Crystal record: Be5STe4 (Imm2)

This crystal was modelled from Zn5STe4 (Imm2; itself a constructed crystal) by replacing Zn by Be.

How was it computed?
Structure relaxed by r2SCAN in our DFT code. Also run on that structure: the hybrid HSE06 (VASP). Relaxed separately: PBEsol (our DFT code).

Computing times, on virtual CPUs of a shared AMD EPYC server
Method | k-points | One run
r2SCAN (our DFT code) | 7×7×7 | 2.8 min on 1 CPU
PBEsol (our DFT code) | 7×7×7 | 82 s on 1 CPU
MS2 (VASP) | 7×7×7 | not given
SCAN+rVV10 (VASP) | 7×7×7 | not given
HSE06 (VASP) | 4×4×4 | not given
revPBE0 (VASP) | 4×4×4 | not given
One run is the wall time to compute the 10-atom cell from scratch, at fixed geometry with those k-points, plus any analysis of its bands, orbitals and charges, which differs between methods. Semilocal runs correct the energies, forces and stresses of HSE06 (VASP) for a coarse k-mesh, and a single run's time leaves them out.

Spin-orbit coupling is left out of the properties listed below, though the crystal holds Te. The formation energy's elemental references include the S8 molecule. The HSE06 k-mesh is coarse, which can put its gap about 0.05 eV off.

Where are the atoms?
data_Be5STe4
_symmetry_space_group_name_H-M 'Imm2'
_symmetry_Int_Tables_number 44
_cell_length_a 3.9
_cell_length_b 19.503
_cell_length_c 5.481
_cell_angle_alpha 90
_cell_angle_beta 90
_cell_angle_gamma 90
loop_
_atom_site_label
_atom_site_fract_x
_atom_site_fract_y
_atom_site_fract_z
S1 0 0.5 0.2861
Be1 0 0 0.9962
Be2 0 0.2001 0.049
Be3 0 0.4124 0.0552
Te1 0 0.0951 0.2885
Te2 0 0.3043 0.2911

What does the calculation predict?
Property | r2SCAN | HSE06 | PBEsol
Band gap (eV) | 2.01 | 2.36 | 1.45
Formation energy (eV/atom) | −0.570 | n/a | −0.460
Volume per atom (Å³) | 20.84 | n/a | 20.28
Mean static permittivity | 8.4 | n/a | 8.7
Bulk modulus (GPa) | n/a | n/a | 65
Harmonic-mean electron mass (m_e) | 0.385 | n/a | 0.371

In r2SCAN the gap is direct; the valence edge is mainly Te p; the conduction edge is mainly Be p. revPBE0 typically makes a semiconductor's gap 0.6 eV too wide. The hybrid revPBE0 in the program VASP disagrees on the band gap, giving 3.09 eV.

What is known of its stability?
At 0 K, r2SCAN finds no imaginary vibration at the zone centre.